Relaxed structures: Pm-3n Nb3Te(100) on P4/nmm WO3(001)

1 cell of Nb3Te(100) on 1 of WO3(001), with [001] along [100]; the film is strained by +0.9% and +0.9% in the plane and −0.3% along its normal. The learned potential PET-MAD placed the film on the substrate, for up to three pairs of terminations. DFT then relaxed up to 6 Å on each side of the interface, with the rest of the substrate held and the rest of the film rigid, and the same atoms of each slab alone.

The interface (15 Nb, 36 O, 5 Te and 12 W atoms), relaxed in r2SCAN+rVV10:
68
Lattice="5.3025 0 0 0 5.3025 0 0 0 50.4" pbc="T T F"
O 0 2.65 7.264
W 0.006 2.653 8.949
O 1.351 1.299 9.224
O 3.949 1.298 9.226
O 1.346 4.006 9.214
O 3.942 3.998 9.214
W 2.656 0.001 9.64
O 5.3 2.655 11.272
O 2.653 5.3 11.358
W 0 2.651 13.026
O 1.326 1.326 13.283
O 3.977 1.326 13.283
O 1.326 3.977 13.283
O 3.977 3.977 13.283
W 2.651 0 13.54
O 0 2.651 15.193
O 2.651 0 15.292
W 0 2.651 16.947
O 1.326 1.326 17.203
O 3.977 1.326 17.203
O 1.326 3.977 17.203
O 3.977 3.977 17.203
W 2.651 0 17.46
O 0 2.651 19.114
O 2.651 0 19.213
W 0 2.651 20.867
O 1.326 1.326 21.123
O 3.977 1.326 21.123
O 1.326 3.977 21.123
O 3.977 3.977 21.123
W 2.651 0 21.38
O 0 2.651 23.034
O 2.651 0 23.133
W 0 2.651 24.787
O 1.326 1.326 25.044
O 3.977 1.326 25.044
O 1.326 3.977 25.044
O 3.977 3.977 25.044
W 2.663 5.301 25.165
O 5.115 2.694 27.001
O 2.75 5.269 27.078
W 5.295 2.598 28.707
O 1.113 1.107 28.859
W 2.596 5.231 28.925
O 1.493 3.707 29.011
O 3.863 1.45 29.305
O 4.223 4.112 29.317
O 2.354 0.08 30.926
Nb 4.478 0.144 31.076
Te 4.878 2.749 32.37
Nb 2.207 1.418 32.591
Nb 2.205 4.074 32.612
Nb 4.816 0.095 33.734
Te 2.171 0.104 35.108
Nb 0.833 2.753 35.061
Nb 3.503 2.75 35.059
Nb 4.823 0.103 36.362
Nb 2.169 1.427 37.687
Te 4.822 2.752 37.685
Nb 2.171 4.074 37.686
Nb 4.824 0.101 39.026
Te 2.173 0.098 40.199
Nb 0.844 2.749 40.333
Nb 3.499 2.751 40.332
Nb 4.826 0.094 41.713
Nb 2.17 1.365 42.691
Nb 2.173 4.138 42.693
Te 4.822 2.741 43.07

The strained slab of Pm-3n Nb3Te(100) alone (15 Nb and 5 Te atoms), relaxed in r2SCAN+rVV10:
20
Lattice="5.3025 0 0 0 5.3025 0 0 0 25.6" pbc="T T F"
Nb 4.402 0.008 6.911
Te 4.498 2.659 7.947
Nb 1.837 1.282 8.141
Nb 1.837 4.037 8.142
Nb 4.471 0.008 9.369
Nb 0.484 2.659 10.648
Nb 3.161 2.659 10.643
Te 1.826 0.008 10.706
Nb 4.477 0.008 11.986
Nb 1.824 1.335 13.287
Te 4.476 2.66 13.286
Nb 1.826 3.982 13.286
Nb 4.479 0.009 14.627
Te 1.827 0.006 15.8
Nb 0.498 2.657 15.933
Nb 3.154 2.659 15.932
Nb 4.48 0.002 17.314
Nb 1.825 1.273 18.292
Nb 1.827 4.046 18.294
Te 4.477 2.649 18.671

The interface (15 Nb, 36 O, 5 Te and 12 W atoms), relaxed in r2SCAN+rVV10:
68
Lattice="5.3025 0 0 0 5.3025 0 0 0 50.4" pbc="T T F"
O 0 2.65 7.259
W 0.006 2.653 8.944
O 1.351 1.299 9.218
O 3.949 1.298 9.22
O 1.346 4.006 9.208
O 3.942 3.998 9.208
W 2.656 0.001 9.635
O 5.3 2.655 11.266
O 2.653 5.3 11.352
W 0 2.651 13.021
O 1.326 1.326 13.278
O 3.977 1.326 13.278
O 1.326 3.977 13.278
O 3.977 3.977 13.278
W 2.651 0 13.534
O 0 2.651 15.188
O 2.651 0 15.287
W 0 2.651 16.941
O 1.326 1.326 17.198
O 3.977 1.326 17.198
O 1.326 3.977 17.198
O 3.977 3.977 17.198
W 2.651 0 17.454
O 0 2.651 19.109
O 2.651 0 19.208
W 0 2.651 20.862
O 1.326 1.326 21.118
O 3.977 1.326 21.118
O 1.326 3.977 21.118
O 3.977 3.977 21.118
W 2.651 0 21.375
O 0 2.651 23.029
O 2.651 0 23.128
W 0 2.651 24.782
O 1.326 1.326 25.039
O 3.977 1.326 25.039
O 1.326 3.977 25.039
O 3.977 3.977 25.039
W 2.651 5.282 25.097
O 0 3.01 27.018
O 2.651 5.104 27.093
W 0.005 2.737 28.71
O 1.33 1.404 28.796
O 3.996 1.389 28.795
W 2.657 0.102 28.865
O 1.295 4.014 29.47
O 4.002 4 29.47
O 2.655 0.303 30.915
Te 0.003 1.566 31.667
Nb 1.359 4.079 31.658
Nb 3.945 4.076 31.658
Nb 2.654 1.463 32.694
Nb 0.002 0.117 34.212
Nb 0.002 2.792 34.215
Te 2.653 4.105 34.238
Nb 2.652 1.459 35.443
Te 0.001 1.448 36.802
Nb 1.325 4.102 36.801
Nb 3.981 4.099 36.801
Nb 2.652 1.45 38.111
Te 2.651 4.101 39.369
Nb 0 0.132 39.459
Nb 5.301 2.768 39.456
Nb 2.655 1.45 40.736
Nb 1.37 4.108 41.937
Nb 3.931 4.106 41.937
Te 5.302 1.455 42.213
Nb 2.649 1.449 43.172

The strained slab of Pm-3n Nb3Te(100) alone (15 Nb and 5 Te atoms), relaxed in r2SCAN+rVV10:
20
Lattice="5.3025 0 0 0 5.3025 0 0 0 25.6" pbc="T T F"
Te 5.298 1.479 6.943
Nb 1.379 4.13 7.317
Nb 3.913 4.13 7.317
Nb 2.647 1.479 8.251
Nb 5.298 0.16 9.679
Nb 5.298 2.799 9.68
Te 2.647 4.13 9.774
Nb 2.646 1.479 10.944
Te 5.297 1.479 12.306
Nb 1.318 4.133 12.304
Nb 3.974 4.13 12.305
Nb 2.646 1.48 13.615
Te 2.645 4.131 14.872
Nb 5.296 0.162 14.962
Nb 5.295 2.799 14.96
Nb 2.648 1.48 16.24
Nb 1.363 4.138 17.44
Nb 3.924 4.137 17.44
Te 5.295 1.485 17.716
Nb 2.643 1.479 18.675
